Relaxed structures: amorphous Si0.7La0.3O1.35N0.34 on 4H-SiC

The learned potential PET-MAD made the insulator by melting and quenching. DFT then relaxed each cell, the stacks only partly.

A periodic stack with two interfaces, and hydrogen caps where the channel is cut (C120H24La12N16O62Si148), relaxed in r2SCAN:
382
Lattice="9.2284 5.328 0 -9.2284 5.328 0 0 0 46.6328" pbc="T T T"
Si 4.598 2.678 0.036
Si -9.199 5.321 0.015
Si -3.113 5.308 0.009
Si 1.51 7.932 0
Si -1.482 7.967 0.007
Si 4.585 7.977 0.042
Si 1.535 2.634 0.105
Si -6.152 5.302 0.096
C -0.023 1.775 0.614
C 1.5 4.426 0.583
C 4.622 4.438 0.636
C -3.079 7.105 0.571
C 3.064 7.069 0.6
C 6.152 7.091 0.55
C 1.535 9.726 0.64
C -1.523 9.765 0.57
C -4.627 4.425 0.683
C -1.568 4.44 0.654
C -6.153 7.09 0.685
C 0.004 7.071 0.687
Si -0.009 1.779 2.518
Si -4.615 4.437 2.543
Si -1.542 4.441 2.52
Si 1.529 4.44 2.497
Si 4.619 4.443 2.5
Si 7.692 4.44 2.485
Si -6.149 7.104 2.549
Si -3.075 7.106 2.498
Si 0.003 7.095 2.533
Si 3.073 7.092 2.499
Si 6.153 7.098 2.479
Si 1.535 9.753 2.523
C -1.538 0.888 3.142
C 1.538 0.888 3.142
C -6.152 3.552 3.142
C -3.076 3.552 3.142
C 0 3.552 3.142
C 3.076 3.552 3.142
C 6.152 3.552 3.142
C -4.614 6.216 3.142
C -1.538 6.216 3.142
C 1.538 6.216 3.142
C 4.614 6.216 3.142
C 0 8.88 3.142
Si -1.538 0.888 5.036
Si 1.538 0.888 5.036
Si -6.152 3.552 5.036
Si -3.076 3.552 5.036
Si 0 3.552 5.036
Si 3.076 3.552 5.036
Si 6.152 3.552 5.036
Si -4.614 6.216 5.036
Si -1.538 6.216 5.036
Si 1.538 6.216 5.036
Si 4.614 6.216 5.036
Si 0 8.88 5.036
C -3.076 1.776 5.666
C 0 1.776 5.666
C 3.076 1.776 5.666
C -7.69 4.44 5.666
C -4.614 4.44 5.666
C -1.538 4.44 5.666
C 1.538 4.44 5.666
C 4.614 4.44 5.666
C 7.69 4.44 5.666
C -3.076 7.104 5.666
C 0 7.104 5.666
C 3.076 7.104 5.666
Si -3.076 1.776 7.554
Si 0 1.776 7.554
Si 3.076 1.776 7.554
Si -7.69 4.44 7.554
Si -4.614 4.44 7.554
Si -1.538 4.44 7.554
Si 1.538 4.44 7.554
Si 4.614 4.44 7.554
Si 7.69 4.44 7.554
Si -3.076 7.104 7.554
Si 0 7.104 7.554
Si 3.076 7.104 7.554
C 0 0 8.178
C -4.614 2.664 8.178
C -1.538 2.664 8.178
C 1.538 2.664 8.178
C 4.614 2.664 8.178
C -6.152 5.328 8.178
C -3.076 5.328 8.178
C 0 5.328 8.178
C 3.076 5.328 8.178
C 6.152 5.328 8.178
C -1.538 7.992 8.178
C 1.538 7.992 8.178
Si 0 0 10.071
Si -4.614 2.664 10.071
Si -1.538 2.664 10.071
Si 1.538 2.664 10.071
Si 4.614 2.664 10.071
Si -6.152 5.328 10.071
Si -3.076 5.328 10.071
Si 0 5.328 10.071
Si 3.076 5.328 10.071
Si 6.152 5.328 10.071
Si -1.538 7.992 10.071
Si 1.538 7.992 10.071
C -3.076 1.776 10.702
C 0 1.776 10.702
C 3.076 1.776 10.702
C -7.69 4.44 10.702
C -4.614 4.44 10.702
C -1.538 4.44 10.702
C 1.538 4.44 10.702
C 4.614 4.44 10.702
C 7.69 4.44 10.702
C -3.076 7.104 10.702
C 0 7.104 10.702
C 3.076 7.104 10.702
H -3.076 1.776 11.772
H 0 1.776 11.772
H 3.076 1.776 11.772
H -7.69 4.44 11.772
H -4.614 4.44 11.772
H -1.538 4.44 11.772
H 1.538 4.44 11.772
H 4.614 4.44 11.772
H 7.69 4.44 11.772
H -3.076 7.104 11.772
H 0 7.104 11.772
H 3.076 7.104 11.772
H -3.076 1.776 15.632
H 0 1.776 15.632
H 3.076 1.776 15.632
H -7.69 4.44 15.632
H -4.614 4.44 15.632
H -1.538 4.44 15.632
H 1.538 4.44 15.632
H 4.614 4.44 15.632
H 7.69 4.44 15.632
H -3.076 7.104 15.632
H 0 7.104 15.632
H 3.076 7.104 15.632
C -3.076 1.776 16.702
C 0 1.776 16.702
C 3.076 1.776 16.702
C -7.69 4.44 16.702
C -4.614 4.44 16.702
C -1.538 4.44 16.702
C 1.538 4.44 16.702
C 4.614 4.44 16.702
C 7.69 4.44 16.702
C -3.076 7.104 16.702
C 0 7.104 16.702
C 3.076 7.104 16.702
Si 0 0 17.333
Si -4.614 2.664 17.333
Si -1.538 2.664 17.333
Si 1.538 2.664 17.333
Si 4.614 2.664 17.333
Si -6.152 5.328 17.333
Si -3.076 5.328 17.333
Si 0 5.328 17.333
Si 3.076 5.328 17.333
Si 6.152 5.328 17.333
Si -1.538 7.992 17.333
Si 1.538 7.992 17.333
C 0 0 19.227
C -4.614 2.664 19.227
C -1.538 2.664 19.227
C 1.538 2.664 19.227
C 4.614 2.664 19.227
C -6.152 5.328 19.227
C -3.076 5.328 19.227
C 0 5.328 19.227
C 3.076 5.328 19.227
C 6.152 5.328 19.227
C -1.538 7.992 19.227
C 1.538 7.992 19.227
Si -3.076 1.776 19.85
Si 0 1.776 19.85
Si 3.076 1.776 19.85
Si -7.69 4.44 19.85
Si -4.614 4.44 19.85
Si -1.538 4.44 19.85
Si 1.538 4.44 19.85
Si 4.614 4.44 19.85
Si 7.69 4.44 19.85
Si -3.076 7.104 19.85
Si 0 7.104 19.85
Si 3.076 7.104 19.85
C -3.076 1.776 21.738
C 0 1.776 21.738
C 3.076 1.776 21.738
C -7.69 4.44 21.738
C -4.614 4.44 21.738
C -1.538 4.44 21.738
C 1.538 4.44 21.738
C 4.614 4.44 21.738
C 7.69 4.44 21.738
C -3.076 7.104 21.738
C 0 7.104 21.738
C 3.076 7.104 21.738
Si -1.538 0.888 22.369
Si 1.538 0.888 22.369
Si -6.152 3.552 22.369
Si -3.076 3.552 22.369
Si 0 3.552 22.369
Si 3.076 3.552 22.369
Si 6.152 3.552 22.369
Si -4.614 6.216 22.369
Si -1.538 6.216 22.369
Si 1.538 6.216 22.369
Si 4.614 6.216 22.369
Si 0 8.88 22.369
C -1.538 0.888 24.262
C 1.538 0.888 24.262
C -6.152 3.552 24.262
C -3.076 3.552 24.262
C 0 3.552 24.262
C 3.076 3.552 24.262
C 6.152 3.552 24.262
C -4.614 6.216 24.262
C -1.538 6.216 24.262
C 1.538 6.216 24.262
C 4.614 6.216 24.262
C 0 8.88 24.262
Si -3.066 1.78 24.883
Si 3.059 1.78 24.886
Si -7.687 4.448 24.852
Si -4.616 4.432 24.869
Si -1.532 4.434 24.933
Si 1.541 4.446 24.921
Si 4.61 4.435 24.867
Si -3.07 7.111 24.876
Si 0.003 7.101 24.868
Si 3.072 7.093 24.873
Si -1.528 9.77 24.898
Si -0.005 1.79 24.954
C -3.058 1.784 26.746
C 4.619 4.426 26.718
C -7.676 4.466 26.718
C 0.008 7.12 26.733
C 3.067 7.095 26.745
C 3.04 1.784 26.759
C -4.617 4.418 26.761
C 1.542 4.474 26.824
C -3.056 7.122 26.758
C -1.497 9.781 26.815
C -0.018 1.823 26.918
C -1.53 4.447 26.917
Si -6.15 5.339 27.281
Si 6.157 5.318 27.318
Si 4.609 7.942 27.347
Si -4.624 7.981 27.329
Si 1.556 8.02 27.308
Si 0.049 0.036 27.433
Si 3.116 5.332 27.436
Si -3.103 5.35 27.357
Si 0.034 5.385 27.435
Si -1.517 8.002 27.391
Si -1.6 2.65 27.585
Si 1.533 2.734 27.603
O 6.059 5.372 28.922
O 4.575 7.657 28.947
O -3.408 5.464 28.961
N -4.792 7.82 29.04
O -1.32 7.912 29.041
N 1.427 8.207 29.03
O -8.831 5.34 29.057
O -6.147 5.259 29.081
O 0.1 5.739 29.115
N 3.41 5.23 29.169
O -1.793 2.65 29.259
N 1.679 2.998 29.271
Si 0.083 7.329 29.646
Si 3.196 3.572 29.721
Si -7.61 4.468 29.694
Si 4.808 6.158 29.696
Si -4.617 6.27 29.668
Si -2.576 2.388 30.75
N 5.519 6.55 31.141
O 3.696 3.594 31.243
O -3.239 3.804 31.201
O -4.475 6.129 31.214
O 0.209 7.322 31.267
O 1.559 9.653 31.279
La -0.022 4.415 31.406
O -1.269 2.325 31.807
Si -3.516 5.122 32.146
O 2.683 7.411 32.219
Si 1.357 8.26 32.186
O -2.005 5.723 32.315
O 1.633 3.909 32.676
Si 3.213 3.623 32.779
N -4.504 4.751 33.429
La 4.614 7.428 33.376
O 0.351 1.333 33.543
Si -1.111 2.003 33.458
O 4.036 4.834 33.605
O 0.657 8.516 33.597
N 4.005 2.402 33.712
O -0.939 3.524 34.108
O 6.849 6.621 34.094
La -1.257 7.219 34.135
Si -5.194 6.057 34.294
O -2.791 8.998 34.349
Si 4.837 3.677 34.573
Si 1.169 1.348 34.991
O 0.416 5.601 34.961
N -6.676 5.749 35.009
Si 0.092 4.079 35.286
O 1.277 2.958 35.414
O -3.985 6.264 35.501
O 3.776 7.644 35.82
O 0.124 0.569 35.968
O -0.79 8.326 36.096
La 1.464 9.146 36.125
N 4.536 4.092 36.166
La 7.21 5.027 36.299
O -2.928 3.185 36.458
O -0.537 4.095 36.839
Si -4.462 2.881 36.985
Si -4.156 5.815 37.035
O -5 4.439 37.335
La 2.884 5.747 37.304
Si 4.796 3.298 37.624
Si -1.979 3.971 37.554
O -2.603 5.555 37.594
O 1.334 7.316 37.637
O -4.815 7.018 37.875
O -2.873 8.739 38.034
N 4.822 7.109 38.248
O -0.258 9.811 38.219
La -0.838 7.471 38.282
O 3.77 4.048 38.642
N -2.153 3.382 39.111
Si -3.176 1.977 39.407
O 7.121 6.004 39.351
Si 8.524 5.185 39.596
N 0.379 0.833 40.414
O 0.46 6.968 40.581
O -0.986 9.132 40.569
O -6.062 5.981 40.744
La 3.877 3.244 40.822
O 0.756 4.367 40.86
O -3.513 2.25 40.984
La -3.889 5.015 41.016
O 2.918 5.827 41.048
La -0.794 2.81 41.157
Si -7.523 5.57 41.259
Si 1.353 5.762 41.374
Si 0.201 8.364 41.391
O 1.546 9.249 41.447
O -3.548 7.14 41.575
O 5.277 4.718 42.085
O -1.804 4.379 42.674
O 2.89 3.208 42.838
O -4.871 4.049 42.82
O -7.733 6.17 42.797
La 4.267 6.547 42.833
O 1.194 6.226 42.934
O -0.42 8.023 42.858
La -2.828 8.619 43.319
Si 0.193 6.983 44.102
Si -1.694 4.492 44.27
Si 3.062 3.531 44.353
Si -4.751 4.397 44.362
Si -7.511 6.08 44.355
N -3.232 5.083 44.902
N 3.042 5.085 44.886
O 6.155 5.215 44.894
N -0.389 5.474 44.875
O 1.778 2.409 45.008
O 4.412 2.718 44.998
O -4.776 2.857 45.034
O -1.469 2.978 44.962
N -6.114 5.304 44.97
O -8.874 5.506 45.03
O 1.354 7.755 45
O -1.249 7.878 45.032
Si 6.148 5.298 46.499
Si -1.551 2.698 46.599
Si -0.067 5.333 46.599
Si 3.076 5.287 46.555

A periodic stack with two interfaces, and hydrogen caps where the channel is cut (C120H24La12N16O62Si148), relaxed in r2SCAN:
382
Lattice="9.2284 5.328 0 -9.2284 5.328 0 0 0 45.938" pbc="T T T"
Si -1.519 2.693 0.018
Si 4.636 2.704 0.007
Si -6.146 5.355 0.011
Si 6.19 5.39 0.046
Si 1.521 7.979 0.027
Si 1.533 2.661 0.109
Si -0.004 5.306 0.098
Si -1.525 8.005 0.059
C -4.592 4.455 0.526
C 3.086 7.093 0.55
C 7.696 4.446 0.622
C 4.644 4.468 0.63
C -3.073 7.094 0.56
C 1.561 9.753 0.634
C -3.059 1.811 0.685
C -0.009 1.778 0.671
C 3.109 1.8 0.66
C -1.539 4.446 0.671
C 1.552 4.441 0.651
C 0.002 7.1 0.697
Si -3.071 1.784 2.535
Si -0.008 1.775 2.53
Si -4.606 4.443 2.48
Si -1.544 4.439 2.531
Si 1.541 4.439 2.535
Si 4.619 4.446 2.518
Si 7.694 4.443 2.517
Si -6.144 7.107 2.53
Si -3.078 7.095 2.495
Si 0 7.104 2.549
Si 3.08 7.101 2.493
Si 1.542 9.763 2.513
C -1.538 0.888 3.142
C 1.538 0.888 3.142
C -6.152 3.552 3.142
C -3.076 3.552 3.142
C 0 3.552 3.142
C 3.076 3.552 3.142
C 6.152 3.552 3.142
C -4.614 6.216 3.142
C -1.538 6.216 3.142
C 1.538 6.216 3.142
C 4.614 6.216 3.142
C 0 8.88 3.142
Si -1.538 0.888 5.036
Si 1.538 0.888 5.036
Si -6.152 3.552 5.036
Si -3.076 3.552 5.036
Si 0 3.552 5.036
Si 3.076 3.552 5.036
Si 6.152 3.552 5.036
Si -4.614 6.216 5.036
Si -1.538 6.216 5.036
Si 1.538 6.216 5.036
Si 4.614 6.216 5.036
Si 0 8.88 5.036
C -3.076 1.776 5.666
C 0 1.776 5.666
C 3.076 1.776 5.666
C -7.69 4.44 5.666
C -4.614 4.44 5.666
C -1.538 4.44 5.666
C 1.538 4.44 5.666
C 4.614 4.44 5.666
C 7.69 4.44 5.666
C -3.076 7.104 5.666
C 0 7.104 5.666
C 3.076 7.104 5.666
Si -3.076 1.776 7.554
Si 0 1.776 7.554
Si 3.076 1.776 7.554
Si -7.69 4.44 7.554
Si -4.614 4.44 7.554
Si -1.538 4.44 7.554
Si 1.538 4.44 7.554
Si 4.614 4.44 7.554
Si 7.69 4.44 7.554
Si -3.076 7.104 7.554
Si 0 7.104 7.554
Si 3.076 7.104 7.554
C 0 0 8.178
C -4.614 2.664 8.178
C -1.538 2.664 8.178
C 1.538 2.664 8.178
C 4.614 2.664 8.178
C -6.152 5.328 8.178
C -3.076 5.328 8.178
C 0 5.328 8.178
C 3.076 5.328 8.178
C 6.152 5.328 8.178
C -1.538 7.992 8.178
C 1.538 7.992 8.178
Si 0 0 10.071
Si -4.614 2.664 10.071
Si -1.538 2.664 10.071
Si 1.538 2.664 10.071
Si 4.614 2.664 10.071
Si -6.152 5.328 10.071
Si -3.076 5.328 10.071
Si 0 5.328 10.071
Si 3.076 5.328 10.071
Si 6.152 5.328 10.071
Si -1.538 7.992 10.071
Si 1.538 7.992 10.071
C -3.076 1.776 10.702
C 0 1.776 10.702
C 3.076 1.776 10.702
C -7.69 4.44 10.702
C -4.614 4.44 10.702
C -1.538 4.44 10.702
C 1.538 4.44 10.702
C 4.614 4.44 10.702
C 7.69 4.44 10.702
C -3.076 7.104 10.702
C 0 7.104 10.702
C 3.076 7.104 10.702
H -3.076 1.776 11.772
H 0 1.776 11.772
H 3.076 1.776 11.772
H -7.69 4.44 11.772
H -4.614 4.44 11.772
H -1.538 4.44 11.772
H 1.538 4.44 11.772
H 4.614 4.44 11.772
H 7.69 4.44 11.772
H -3.076 7.104 11.772
H 0 7.104 11.772
H 3.076 7.104 11.772
H -3.076 1.776 15.632
H 0 1.776 15.632
H 3.076 1.776 15.632
H -7.69 4.44 15.632
H -4.614 4.44 15.632
H -1.538 4.44 15.632
H 1.538 4.44 15.632
H 4.614 4.44 15.632
H 7.69 4.44 15.632
H -3.076 7.104 15.632
H 0 7.104 15.632
H 3.076 7.104 15.632
C -3.076 1.776 16.702
C 0 1.776 16.702
C 3.076 1.776 16.702
C -7.69 4.44 16.702
C -4.614 4.44 16.702
C -1.538 4.44 16.702
C 1.538 4.44 16.702
C 4.614 4.44 16.702
C 7.69 4.44 16.702
C -3.076 7.104 16.702
C 0 7.104 16.702
C 3.076 7.104 16.702
Si 0 0 17.333
Si -4.614 2.664 17.333
Si -1.538 2.664 17.333
Si 1.538 2.664 17.333
Si 4.614 2.664 17.333
Si -6.152 5.328 17.333
Si -3.076 5.328 17.333
Si 0 5.328 17.333
Si 3.076 5.328 17.333
Si 6.152 5.328 17.333
Si -1.538 7.992 17.333
Si 1.538 7.992 17.333
C 0 0 19.227
C -4.614 2.664 19.227
C -1.538 2.664 19.227
C 1.538 2.664 19.227
C 4.614 2.664 19.227
C -6.152 5.328 19.227
C -3.076 5.328 19.227
C 0 5.328 19.227
C 3.076 5.328 19.227
C 6.152 5.328 19.227
C -1.538 7.992 19.227
C 1.538 7.992 19.227
Si -3.076 1.776 19.85
Si 0 1.776 19.85
Si 3.076 1.776 19.85
Si -7.69 4.44 19.85
Si -4.614 4.44 19.85
Si -1.538 4.44 19.85
Si 1.538 4.44 19.85
Si 4.614 4.44 19.85
Si 7.69 4.44 19.85
Si -3.076 7.104 19.85
Si 0 7.104 19.85
Si 3.076 7.104 19.85
C -3.076 1.776 21.738
C 0 1.776 21.738
C 3.076 1.776 21.738
C -7.69 4.44 21.738
C -4.614 4.44 21.738
C -1.538 4.44 21.738
C 1.538 4.44 21.738
C 4.614 4.44 21.738
C 7.69 4.44 21.738
C -3.076 7.104 21.738
C 0 7.104 21.738
C 3.076 7.104 21.738
Si -1.538 0.888 22.369
Si 1.538 0.888 22.369
Si -6.152 3.552 22.369
Si -3.076 3.552 22.369
Si 0 3.552 22.369
Si 3.076 3.552 22.369
Si 6.152 3.552 22.369
Si -4.614 6.216 22.369
Si -1.538 6.216 22.369
Si 1.538 6.216 22.369
Si 4.614 6.216 22.369
Si 0 8.88 22.369
C -1.538 0.888 24.262
C 1.538 0.888 24.262
C -6.152 3.552 24.262
C -3.076 3.552 24.262
C 0 3.552 24.262
C 3.076 3.552 24.262
C 6.152 3.552 24.262
C -4.614 6.216 24.262
C -1.538 6.216 24.262
C 1.538 6.216 24.262
C 4.614 6.216 24.262
C 0 8.88 24.262
Si -0.008 1.772 24.844
Si 1.539 4.447 24.849
Si -7.689 4.443 24.885
Si -4.631 4.435 24.947
Si -1.547 4.444 24.86
Si 4.608 4.451 24.916
Si -6.138 7.101 24.856
Si -3.07 7.104 24.922
Si -0.004 7.098 24.911
Si 3.078 7.101 24.883
Si 6.148 7.09 24.898
Si -1.538 9.754 24.901
C -1.573 4.417 26.697
C 3.052 7.103 26.741
C -0.02 1.766 26.761
C 1.505 4.432 26.763
C -7.708 4.466 26.753
C 4.562 4.471 26.81
C 6.145 7.046 26.779
C -6.134 7.112 26.757
C -3.085 7.09 26.798
C 0.014 7.068 26.791
C -1.54 9.735 26.756
C -4.67 4.42 26.923
Si 1.534 2.651 27.056
Si -1.585 2.646 27.335
Si 1.528 8.014 27.337
Si 4.64 2.704 27.425
Si 6.168 5.24 27.44
Si -3.075 5.309 27.403
Si -0.068 5.285 27.38
Si 2.982 5.364 27.447
Si 4.598 7.895 27.435
Si -0.04 10.621 27.354
Si -6.242 5.381 27.51
Si -1.516 7.955 27.544
O 1.675 8.284 28.932
O 0.01 0.104 28.966
O -1.636 2.723 28.961
O 6.227 4.921 29.026
O -2.859 5.073 29.011
O 4.606 7.479 29.018
N 4.599 2.774 29.119
N -0.146 4.914 29.083
O -1.413 7.894 29.089
N 2.594 5.608 29.154
N -6.531 5.861 29.222
Si -1.637 4.202 29.647
Si 1.16 5.311 30.067
Si -8.075 5.636 30.074
Si 3.858 6.481 30.09
Si -5.369 6.89 30.061
Si 5.438 4.015 30.193
Si 1.585 8.118 30.514
O 0.78 6.729 30.88
O 0.752 1.607 30.99
N 4.607 5.321 30.968
O -4.401 5.989 31.011
O 3.098 7.661 31.037
O 3.071 2.536 31.096
O -1.787 4.007 31.216
N 1.127 9.614 31.151
O 1.165 4.275 31.339
N -3.361 8.444 31.555
Si 1.632 2.752 31.776
Si -3.558 6.896 32.12
Si -2.016 3.494 32.743
O -2.219 6.285 32.735
O -2.182 1.892 32.795
Si 0.831 9.822 32.841
La 4.484 4.268 33.18
O 8.687 5.195 33.194
La -0.039 6.198 33.236
N 1.927 2.628 33.411
O -3.432 4.086 33.35
O -7.016 5.238 33.41
O 2.745 6.013 33.514
O 1.031 8.346 33.453
La 3.508 8.264 33.548
O -0.766 3.968 33.62
N -4.63 6.659 33.638
Si 7.502 6.093 33.927
Si -6.357 6.663 33.959
O 6.212 5.221 34.254
Si -3.752 5.346 34.466
O -1.03 1.453 35.202
Si 2.524 5.782 35.151
O -4.911 4.475 35.256
O 0.931 5.518 35.296
La 0.491 3.13 35.458
O 3.39 4.454 35.514
O -2.581 5.707 35.493
O -6.704 6.763 35.578
O 3.095 7.216 35.673
Si -7.065 6.281 37.104
La -5.116 3.226 37.266
O -7.121 4.696 37.278
O -2.363 8.719 37.292
O 5.397 6.349 37.439
O 0.752 1.639 37.486
La 4.423 4.211 37.599
La -2.132 6.493 37.628
O 0.215 7.174 37.672
La -0.352 9.652 37.661
O 2.313 5.269 37.904
O -5.886 7.004 37.988
O -0.31 4.678 38.149
Si 0.887 5.83 38.342
O -4.181 5.146 38.687
Si 6.17 6.54 38.824
O 7.723 6.095 38.945
O -3.147 2.773 39.245
Si -4.935 6.468 39.216
O 3.058 7.94 39.314
O -3.984 7.789 39.375
La -0.444 2.825 39.494
O 0.55 8.981 39.83
O 5.321 5.574 39.887
O 1.656 2.515 40.148
N 0.927 6.225 40.097
O -1.785 6.55 40.209
Si 1.679 7.821 40.179
N -5.44 6.139 40.813
La -4.708 3.544 40.924
Si -0.509 5.957 41.023
Si 2.523 1.835 41.27
Si 5.872 5.487 41.434
O 7.069 4.369 41.478
La -3.261 7.563 41.586
O 2.222 8.343 41.639
N -1.082 4.55 41.822
N 6.089 7.042 42.002
La 0.103 9.608 42.05
O 1.467 0.97 42.213
O -0.341 7.143 42.246
O 3.028 2.95 42.343
O 4.74 4.633 42.251
Si 3.789 3.941 43.339
Si -1.384 4.416 43.476
Si -2.991 1.847 43.648
Si 1.507 0.982 43.842
Si -0.073 6.967 43.838
O -2.781 5.25 44.15
N -1.663 2.838 44.209
O -4.378 2.548 44.279
O 4.669 2.904 44.286
O 3.078 5.038 44.284
N -9.051 5.408 44.251
N -0.141 5.355 44.313
O -6.309 5.573 44.316
O 1.264 7.773 44.324
O -1.344 7.909 44.348
O 1.534 2.516 44.413
O 6.293 5.671 44.368
Si -3.02 5.316 45.819
Si -4.581 2.657 45.91
Si -9.217 5.327 45.918
Si 3.086 5.291 45.925
